Relaxed structures from a DFT study of randomly placed interstitial C atoms in CoSi2 (Fm-3m); 2.9 per 100 lattice sites, begun on the site that a DFT search chose

They can include metastable forms, forms that only their symmetry keeps from distorting, and reference structures, such as a clean host or a free molecule. Many lattices were held, and may come from another functional. Learned potentials proposed many of the starting structures, and made any amorphous part.

A periodic cell (6 C, 69 Co and 138 Si atoms), relaxed in PBEsol with the lattice free:
213
Lattice="5.3596 -8.1576 7.9602 -10.7042 -8.1266 -2.6322 8.0272 -8.1143 -10.5612" pbc="T T T"
Si -0.943 -14.978 -11.898
C -2.702 -14.859 -11.88
Co -2.655 -13.588 -10.587
Co 0.074 -16.342 -10.538
Co 2.675 -13.688 -10.501
Co 5.311 -10.681 -10.535
Si -1.288 -12.218 -9.266
Si 1.374 -17.665 -9.177
Si -1.328 -17.634 -9.221
Si -4.027 -14.966 -9.212
Si -1.294 -14.958 -9.203
Si 1.348 -14.998 -9.156
Si 4.03 -15.003 -9.165
Si 1.36 -12.275 -9.155
Si 3.99 -12.124 -9.233
Si 6.605 -12.122 -9.226
Si 3.916 -9.4 -9.232
Si 6.633 -9.437 -9.184
Co -2.618 -10.872 -7.967
Co -0.017 -18.962 -7.886
Co -2.665 -16.298 -7.931
Co -5.319 -13.619 -7.945
Co 0.008 -13.597 -7.895
Co 5.291 -13.516 -7.945
Co 2.611 -10.815 -7.936
Co 7.959 -10.792 -7.888
Co 5.227 -8.107 -7.883
Co 2.685 -16.307 -7.847
Si -6.621 -12.281 -6.688
Si -3.888 -12.303 -6.67
Si -1.347 -17.618 -6.554
Si -1.298 -14.988 -6.588
Si -3.992 -14.945 -6.588
Si 3.981 -14.859 -6.579
Si 6.652 -14.827 -6.606
Si -1.305 -12.211 -6.599
Si 1.328 -12.205 -6.574
Si 3.96 -12.167 -6.596
Si 6.623 -12.163 -6.597
Si 9.343 -12.156 -6.6
Si -3.963 -9.526 -6.636
Si -1.323 -9.502 -6.614
Si 1.305 -9.458 -6.591
Si 3.943 -9.487 -6.572
Si 6.604 -9.46 -6.582
Si 3.923 -6.751 -6.577
Si 1.299 -20.268 -6.529
Si 4.065 -20.276 -6.539
Si 1.346 -17.648 -6.54
Si 4.025 -17.604 -6.528
Si 1.337 -14.929 -6.542
Co 5.313 -16.164 -5.259
Co -2.59 -13.631 -5.285
Co 7.984 -13.483 -5.299
Co -5.196 -11.003 -5.348
Co 0.006 -10.84 -5.277
Co 5.294 -10.828 -5.267
Co -2.674 -8.147 -5.303
Co 2.628 -8.116 -5.251
Co 2.671 -24.319 -5.215
Co 2.711 -18.979 -5.203
Co 0.023 -16.304 -5.227
Co 2.65 -13.535 -5.248
Si -6.181 -12.622 -4.238
C -6.754 -8.362 -4.116
C 6.869 -19.086 -3.955
Si 9.316 -14.788 -3.959
Si 12 -14.782 -3.951
Si -1.252 -12.247 -3.957
Si 9.312 -12.148 -3.954
Si -3.896 -9.601 -4.017
Si -1.313 -9.477 -3.971
Si 6.684 -9.502 -3.964
Si -4.002 -6.802 -4.046
Si 1.284 -4.21 -3.953
Si 1.305 -20.298 -3.931
Si 4.003 -20.331 -3.933
Si -1.318 -17.65 -3.908
Si 1.344 -17.632 -3.894
Si 4.02 -17.571 -3.925
Si 6.659 -17.277 -3.926
Si 9.402 -17.345 -3.898
Si -3.914 -14.995 -3.948
Si -1.293 -14.951 -3.907
Si 1.36 -14.935 -3.917
Si 3.975 -14.865 -3.91
Si 6.655 -14.755 -3.943
Si -3.79 -12.267 -3.939
Si 1.34 -12.178 -3.929
Si 3.983 -12.175 -3.934
Si 6.643 -12.146 -3.937
Si 1.322 -9.485 -3.936
Si 3.983 -9.467 -3.943
Si -1.392 -6.767 -3.932
Si 1.307 -6.781 -3.935
Si 4.014 -6.804 -3.943
Si -6.47 -10.088 -3.803
Si 6.484 -20.792 -3.682
Co -5.38 -8.254 -2.778
Co 5.469 -18.981 -2.655
Co 0.018 -19.003 -2.576
Co -2.623 -16.312 -2.556
Co 2.693 -16.284 -2.58
Co 7.987 -16.136 -2.599
Co -5.203 -13.635 -2.6
Co 0.047 -13.576 -2.6
Co 5.307 -13.503 -2.599
Co 10.607 -13.473 -2.607
Co -8.135 -10.927 -2.592
Co -2.589 -10.867 -2.644
Co 2.658 -10.812 -2.61
Co 7.995 -10.823 -2.606
Co 5.375 -8.167 -2.632
Co -0.03 -8.113 -2.629
Co -2.822 -5.415 -2.6
Co 2.663 -5.433 -2.578
Si -3.893 -3.575 -1.469
Si -3.995 -7.132 -1.388
Si 1.368 -20.385 -1.298
Si 1.363 -17.652 -1.266
Si 4.058 -17.656 -1.308
Si 6.695 -17.544 -1.26
Si -3.893 -14.902 -1.275
Si -1.29 -14.915 -1.275
Si 1.347 -14.939 -1.268
Si 4.007 -14.901 -1.282
Si 11.598 -14.893 -1.284
Si 6.612 -14.846 -1.263
Si -6.619 -12.267 -1.317
Si -3.944 -12.207 -1.316
Si -1.254 -12.166 -1.306
Si 1.363 -12.199 -1.288
Si 3.991 -12.161 -1.277
Si 6.659 -12.172 -1.278
Si 9.294 -12.157 -1.262
Si -6.708 -9.65 -1.284
Si -3.998 -9.622 -1.349
Si -9.385 -9.54 -1.277
Si -1.298 -9.515 -1.305
Si 4.018 -9.498 -1.288
Si 6.692 -9.49 -1.272
Si 1.346 -9.441 -1.304
Si -6.566 -7.005 -1.321
Si 4.085 -6.9 -1.281
Si -1.38 -6.824 -1.307
Si 1.275 -6.799 -1.273
C -4.17 -5.321 -1.301
Si 1.019 -4.108 -1.283
Si -1.448 -4.03 -1.275
Si 1.237 -1.364 -1.267
Si -1.322 -17.682 -1.243
Si 9.199 -14.84 -1.249
C 2.829 -4.085 -1.243
Co 5.33 -16.261 0.04
Co 2.683 -13.552 0.031
Co -2.589 -13.457 0.021
Co -5.319 -10.88 0.015
Co 0.06 -10.806 0.026
Co -2.693 -8.223 0.003
Co 2.686 -8.084 0.032
Co -0.146 -5.44 0.03
Co -0.006 -16.301 0.083
Co 7.962 -13.519 0.076
Co 5.335 -10.822 0.057
Si 1.372 -14.918 1.343
Si -1.239 -14.787 1.303
Si -3.997 -14.509 1.347
Si 9.407 -12.262 1.345
Si -6.711 -12.168 1.333
Si 1.39 -12.145 1.326
Si -1.301 -9.474 1.338
Si 1.36 -9.437 1.342
Si -1.41 -6.809 1.334
Si 1.316 -6.73 1.313
Si -1.23 -17.769 1.355
C -3.966 -16.298 1.379
Si 3.993 -14.924 1.351
Si 6.653 -14.917 1.383
Si 4.009 -12.198 1.36
Si 6.626 -12.221 1.376
Si -3.955 -12.066 1.376
Si -1.274 -12.126 1.363
Si 6.738 -9.556 1.352
Si -4.008 -9.511 1.365
Si 4.053 -9.416 1.367
Si 4.073 -6.778 1.357
Si 1.209 -4.102 1.386
Co -2.675 -16.091 2.636
Co 0.001 -8.06 2.637
Co 2.672 -5.391 2.612
Co 5.284 -13.586 2.7
Co 0.087 -13.489 2.669
Co -5.368 -13.431 2.704
Co 8.054 -10.98 2.702
Co -2.624 -10.799 2.716
Co 2.711 -10.778 2.651
Co 5.424 -8.094 2.732
Si -1.265 -14.689 3.947
Si 1.331 -12.052 3.93
Si 1.381 -9.356 3.936
Si -1.362 -9.336 3.939
Si -4.054 -14.798 3.988
Si 3.932 -12.234 4.005
Si -1.293 -12.115 4.011
Si 6.667 -9.931 4.002
Si 3.986 -9.476 4.016
Si 1.328 -6.712 3.964
Si 4 -6.669 3.982
Co -2.617 -13.6 5.285
Co 5.254 -10.905 5.344
Co 0.036 -10.632 5.266
Co 2.711 -8.029 5.294
Si 4.005 -9.415 6.641

A periodic cell (6 C, 69 Co and 138 Si atoms), relaxed in PBEsol with the lattice free:
213
Lattice="7.9314 8.2014 -5.3267 -10.574 8.1998 -2.6646 -0.0021 8.1868 13.291" pbc="T T T"
Si -3.966 15.099 -6.634
Si -1.371 15.087 -6.645
Co 0.027 11.014 -5.323
Co -2.659 13.698 -5.328
Si 3.966 12.333 -4.059
Si 3.942 6.863 -3.962
Si -3.951 9.544 -4.016
Si -1.285 9.601 -3.987
Si 1.302 9.594 -4.001
Si 3.961 9.572 -4.012
Si 6.569 9.622 -3.978
Si -6.634 12.288 -3.992
Si -3.953 12.304 -3.99
Si -1.345 12.315 -3.999
Si 1.335 12.349 -4.024
Si -4.019 14.989 -4.022
Si -1.351 15.046 -3.987
Si 1.303 14.99 -4.032
Co -5.282 8.188 -2.702
Co -0.002 8.192 -2.699
Co -2.633 10.909 -2.701
Co 2.636 10.957 -2.721
Co -5.33 13.601 -2.655
Co -0.033 13.656 -2.698
Co 2.632 5.483 -2.635
Co 5.269 8.217 -2.64
Co -7.939 10.944 -2.645
Co -2.712 16.379 -2.64
Si 3.965 12.358 -1.539
Si -3.982 4.09 -1.364
Si -6.617 6.833 -1.374
Si -3.965 6.834 -1.365
Si -1.303 6.806 -1.359
Si -6.624 9.511 -1.364
Si -3.936 9.504 -1.38
Si -1.308 9.557 -1.355
Si 1.335 9.567 -1.379
Si 3.949 9.61 -1.383
Si 6.608 9.605 -1.403
Si -6.585 12.209 -1.35
Si -1.314 12.252 -1.357
Si 1.297 12.287 -1.397
Si 1.28 15.016 -1.397
Si -3.979 18.189 -1.378
Si -1.338 4.13 -1.316
Si 1.317 4.122 -1.322
Si 3.966 6.83 -1.337
Si 1.322 6.865 -1.329
Si -9.246 9.598 -1.318
Si -3.977 12.125 -1.341
Si -3.951 14.626 -1.336
Si -1.328 14.931 -1.326
C -3.973 16.404 -1.327
Si -1.345 17.75 -1.298
Co 5.31 11.029 -0.155
Co -5.286 5.483 -0.051
Co -2.607 8.176 -0.053
Co 2.601 13.702 -0.13
Co -0.039 0.096 0.039
Co -2.668 2.754 -0.01
Co 0.033 5.481 0.003
Co -7.958 8.165 -0.03
Co 2.668 8.231 -0.019
Co -5.275 10.8 -0.018
Co 0.025 10.913 -0.042
Co -2.653 13.541 0.021
Co -0.078 16.327 -0.013
Co -5.249 16.554 -0.029
Co -2.637 19.233 0.007
Co -7.83 13.684 0.066
Si 3.945 12.352 0.889
Si 3.963 9.649 1.221
Si -6.683 11.896 1.248
Si 1.291 12.33 1.24
Si -6.706 15.479 1.211
Si -1.299 4.102 1.295
Si -3.946 6.827 1.265
Si 1.368 6.83 1.327
Si -1.28 6.865 1.297
Si 3.964 6.866 1.263
Si -6.617 9.401 1.309
Si -9.305 9.495 1.314
Si -3.944 9.473 1.306
Si -1.291 9.54 1.281
Si 1.357 9.612 1.314
Si -3.931 12.157 1.322
Si -1.306 12.217 1.335
Si -9.26 12.251 1.332
Si 6.657 12.447 1.261
C -6.477 13.696 1.311
Si -1.34 14.948 1.326
Si -3.933 14.971 1.324
Si 1.295 14.983 1.301
Si 3.933 15.037 1.257
Si 1.316 17.629 1.319
Si -1.35 17.729 1.293
Si -1.239 20.497 1.278
Si 1.354 4.142 1.357
Si -3.926 17.872 1.387
Co 0.021 2.757 2.648
Co -2.599 5.507 2.585
Co -5.279 8.139 2.62
Co 0.05 8.225 2.62
Co -7.979 10.798 2.65
Co -2.629 10.825 2.642
Co 2.691 11.029 2.628
C 3.98 12.343 2.645
Co -2.677 16.354 2.635
Co 0.018 19.014 2.619
Co -5.267 13.589 2.667
Co 0.011 13.613 2.659
Co 5.268 13.662 2.664
Co 2.625 16.293 2.673
Co -2.567 21.925 2.668
Co -5.221 19.198 2.754
Si -1.279 4.185 3.922
Si -3.942 6.821 3.934
Si -1.288 6.845 3.946
Si 1.331 9.654 3.933
Si -1.366 14.915 3.945
Si -1.344 17.641 3.943
C -1.273 21.888 3.931
Si 1.319 6.942 3.991
Si -6.63 9.37 3.98
Si -3.941 9.465 3.964
Si -1.301 9.516 3.986
Si 4.017 9.744 4.033
Si -3.956 12.122 3.989
Si -1.334 12.224 3.955
Si -9.252 12.282 3.952
C -6.493 13.661 4.018
Si -3.953 15.019 4.012
Si 1.292 14.986 4.023
Si 6.611 15.035 3.995
Si 1.309 17.67 3.997
Si -3.933 17.766 4.008
Si -6.58 17.926 4.043
Si -1.298 20.112 3.956
Si -6.676 11.866 4.059
Si 1.294 12.319 4.053
Si 6.682 12.361 4.058
Si 3.936 15.048 4.066
Si -6.694 15.447 4.079
Si -3.961 20.565 4.051
Si 4.008 12.39 4.404
Co -0.016 21.885 5.231
Co 0.093 5.519 5.293
Co -2.619 8.141 5.307
Co 2.635 8.37 5.33
Co -5.285 10.754 5.323
Co -0.011 10.91 5.315
Co -2.712 13.533 5.28
Co -7.833 13.672 5.276
Co 5.281 16.387 5.339
Co -5.23 16.456 5.349
Co 2.618 19.092 5.297
Co -2.676 19.159 5.325
Co 2.605 13.683 5.432
Co -0.056 16.342 5.354
Si 1.31 6.925 6.634
Si -1.337 9.523 6.642
Si -4.008 12.194 6.633
Si -1.355 14.575 6.633
Si -4.007 14.953 6.613
Si -9.192 15.085 6.584
C -1.338 16.349 6.65
Si 1.318 20.529 6.593
Si -1.315 6.835 6.661
Si -3.968 9.458 6.673
Si 1.293 9.626 6.699
Si -1.359 12.122 6.664
Si -6.584 12.163 6.665
Si 1.301 12.26 6.683
Si 1.303 14.986 6.731
Si -6.586 15.113 6.688
Si 3.952 15.065 6.698
Si 6.579 15.087 6.688
Si -6.58 17.826 6.658
Si -3.979 17.823 6.668
Si 1.339 17.78 6.658
Si 3.943 17.756 6.652
Si -1.325 18.124 6.66
Si -3.978 20.522 6.661
Si -1.326 20.608 6.665
Si 3.957 12.352 6.832
Co -5.329 13.622 7.933
Co -2.616 16.356 7.94
Co -7.908 16.499 7.947
Co -0.009 8.206 7.997
Co -2.693 10.862 7.991
Co 2.637 10.96 8.038
Co -0.024 13.559 8.02
Co 5.304 13.72 8.023
Co 2.599 16.397 7.997
Co -5.273 19.154 7.997
Si -3.996 9.507 9.316
Si -1.343 9.549 9.33
Si 1.296 9.606 9.315
Si -6.581 12.217 9.271
Si -1.37 12.236 9.312
Si -3.991 12.268 9.293
Si -3.966 14.996 9.266
Si -1.319 14.963 9.335
Si 1.306 14.989 9.305
Si -6.576 15.073 9.251
Si -9.253 15.463 9.311
Si -6.594 17.801 9.311
Si 1.307 12.286 9.361
Si 3.975 12.332 9.365
Co -2.67 13.638 10.618
Co -0.044 10.94 10.651
Si -1.353 9.593 11.969
Si 1.301 9.703 11.972

A periodic cell (6 C, 69 Co and 138 Si atoms), relaxed in PBEsol with the lattice free:
213
Lattice="10.6392 -2.691 8.0908 2.6609 13.4073 -0.0172 -5.3303 2.666 13.4906" pbc="T T T"
Si 1.403 6.73 1.348
Si 1.363 9.454 1.263
Si 1.312 1.263 1.413
Si 1.38 3.934 1.403
Si 4 12.06 1.373
Co 2.644 5.355 2.726
Co 2.671 10.721 2.704
Co 2.639 -0.03 2.818
Co 0.032 2.574 2.777
Si 1.295 4.025 4.032
Si 1.306 6.733 4.015
Si 4.012 6.716 4.032
Si 6.669 6.705 3.955
Si 1.391 9.376 4.036
Si 4 9.366 4.035
Si 6.632 9.411 3.973
Si -1.324 1.302 4.135
Si 4.019 4.07 4.068
Si 1.325 12.007 4.117
Si 3.97 12.036 4.095
Si 6.654 12.038 4.066
Si 1.335 1.3 4.171
Si 3.97 1.372 4.229
Co 8.006 8.062 5.237
Co -0.087 5.406 5.337
Co 5.314 -0.001 5.416
Co 8.02 2.636 5.438
Co 5.414 5.405 5.36
Co 2.653 8.018 5.394
Co -0.034 10.643 5.44
Co 5.323 10.707 5.396
Co 2.646 2.724 5.495
Co 2.639 13.351 5.456
Si 9.345 9.424 6.282
Si 9.307 6.71 6.612
Si 6.646 -1.33 6.695
Si -1.412 1.285 6.747
Si -1.505 4.026 6.711
Si 0.898 3.992 6.697
Si 6.815 4.041 6.733
Si 9.325 4.004 6.748
Si 1.303 6.71 6.722
Si 4.04 6.734 6.702
Si 6.684 6.785 6.665
Si 3.983 9.388 6.733
Si 6.647 9.357 6.665
Si 1.281 1.277 6.8
Si 4.043 1.303 6.825
Si 6.708 1.276 6.771
Si 9.306 1.256 6.751
C 2.66 4.012 6.784
Si 4.424 4.031 6.75
Si -1.33 6.685 6.78
Si 1.376 9.326 6.81
Si 1.298 12.013 6.769
Si 4 12.028 6.77
Si 6.66 12.04 6.752
Co 2.701 5.309 8.045
Co 7.98 5.486 8.042
Co 10.673 8.12 7.975
Co 7.981 -0.15 8.113
Co 2.672 -0.006 8.115
Co -0.111 2.634 8.078
Co 5.453 2.652 8.117
Co 5.329 8.064 8.055
C 9.362 9.41 8.054
Co 2.659 10.705 8.112
Co 8.014 10.678 8.072
Co -0.063 13.351 8.085
Co 10.616 2.621 8.174
Co 0.053 7.969 8.189
Si -1.396 4.022 9.301
Si 9.363 4.429 9.347
Si 9.294 6.884 9.292
Si 6.65 1.244 9.445
Si -1.381 1.284 9.424
Si 1.284 1.321 9.422
Si 4.023 1.33 9.44
Si 1.289 3.969 9.408
Si 6.667 4.095 9.412
Si 1.41 6.646 9.436
Si 3.996 6.696 9.403
Si 6.615 6.736 9.413
Si 3.988 9.369 9.442
Si 6.577 9.401 9.442
Si 1.314 12.038 9.441
Si 6.651 12.034 9.426
Si 3.981 12.065 9.436
Si 9.314 -1.529 9.501
Si 9.34 0.899 9.46
C 9.311 2.669 9.475
Si 4.047 3.977 9.458
Si -1.36 6.682 9.455
Si 1.35 9.369 9.487
Si 12.005 9.367 9.486
Si -1.304 11.99 9.461
Si 9.319 12.055 9.51
Si -1.32 9.312 9.612
Si 9.221 9.491 9.816
Co -2.724 2.653 10.707
Co 2.646 2.663 10.726
Co 8.002 2.669 10.742
Co 0.01 5.352 10.701
Co 10.719 5.451 10.695
Co 5.305 -0.036 10.811
Co 5.319 5.364 10.765
Co 2.686 8.021 10.791
Co 7.897 8.071 10.782
Co 0.011 10.702 10.828
Co 5.298 10.732 10.795
Co 2.636 13.4 10.771
Co -2.686 7.977 10.859
Co 10.651 10.692 10.908
Si -1.335 3.981 11.734
Si 9.301 6.72 11.734
Si 3.966 1.343 12.107
Si 1.294 1.364 12.12
Si 6.641 1.35 12.1
Si -4.027 3.973 12.11
Si 1.351 4.019 12.064
Si 3.966 4.028 12.09
Si 6.678 4.03 12.096
Si 9.336 4.055 12.067
Si -1.302 6.681 12.123
Si 1.317 6.689 12.1
Si 3.981 6.681 12.132
Si 6.592 6.71 12.105
Si 3.987 9.371 12.141
Si -1.354 12.077 12.109
Si 1.326 12.059 12.144
Si 3.964 12.064 12.118
Si 6.628 12.058 12.139
Si -1.356 14.713 12.069
Si 1.281 14.711 12.065
Si 9.291 1.267 12.15
Si 1.34 9.344 12.151
Si -1.321 9.35 12.175
Si 6.599 9.384 12.157
Si 9.264 12.037 12.173
Si 9.278 9.386 12.277
Co 5.304 2.716 13.409
Co 2.615 5.347 13.449
Co 5.284 13.438 13.444
Co 7.932 -0.02 13.469
Co -0.061 2.726 13.464
C -1.346 4.017 13.507
Co -2.636 5.296 13.53
Co 8.006 5.385 13.458
C 9.314 6.655 13.494
Co -0.003 7.991 13.497
Co 5.31 8.008 13.494
Co -2.653 10.715 13.46
Co 2.657 10.712 13.483
Co 7.928 10.689 13.54
Co -0.025 13.425 13.457
Co -2.646 16.048 13.472
Si 1.289 1.38 14.791
Si 3.958 1.403 14.763
Si 6.609 1.396 14.754
Si 3.973 4.025 14.777
Si 6.637 4.038 14.77
Si 1.318 6.668 14.847
Si 3.976 6.658 14.805
Si 6.658 9.279 14.84
Si -1.337 9.359 14.835
Si 1.332 9.36 14.82
Si 3.995 9.376 14.825
Si -1.335 12.067 14.813
Si 1.309 12.058 14.793
Si 3.993 12.063 14.783
Si 6.633 12.135 14.756
Si 9.282 12.06 14.824
Si 1.271 14.732 14.842
Si 1.326 4.065 14.859
Si -1.305 6.717 14.904
Si 6.607 6.668 14.858
Si 9.239 9.345 14.908
Si -1.337 3.996 15.279
Si 9.354 6.624 15.256
Co 5.324 0.106 16.088
Co 2.634 2.721 16.134
Co 2.676 7.996 16.143
Co -0.014 10.715 16.138
Co 2.631 13.436 16.11
Co 7.93 2.716 16.153
Co 5.298 5.313 16.158
Co 5.356 10.714 16.168
Co 0.014 5.375 16.296
Co 7.969 7.918 16.261
Si 3.95 12.12 17.344
Si 9.286 12.088 17.431
Si 6.628 12.48 17.398
Si 1.288 1.4 17.469
Si 6.624 1.358 17.495
Si 3.998 1.507 17.474
Si 3.986 4.02 17.53
Si 6.63 3.987 17.54
Si 3.973 6.64 17.513
Si 3.976 9.296 17.49
C 6.642 10.723 17.481
Si 1.338 4.007 17.576
Si 6.625 6.515 17.572
Si 1.393 6.694 17.556
Si 6.631 8.962 17.583
Co 7.927 10.703 18.796
Co 5.314 13.528 18.758
Co 5.336 2.671 18.904
Co 5.284 7.925 18.912
Si 6.676 12.14 20.134
Si 4 1.304 20.213
Si 6.633 9.323 20.232
Si 6.645 3.962 20.307
Si 6.627 6.622 20.288
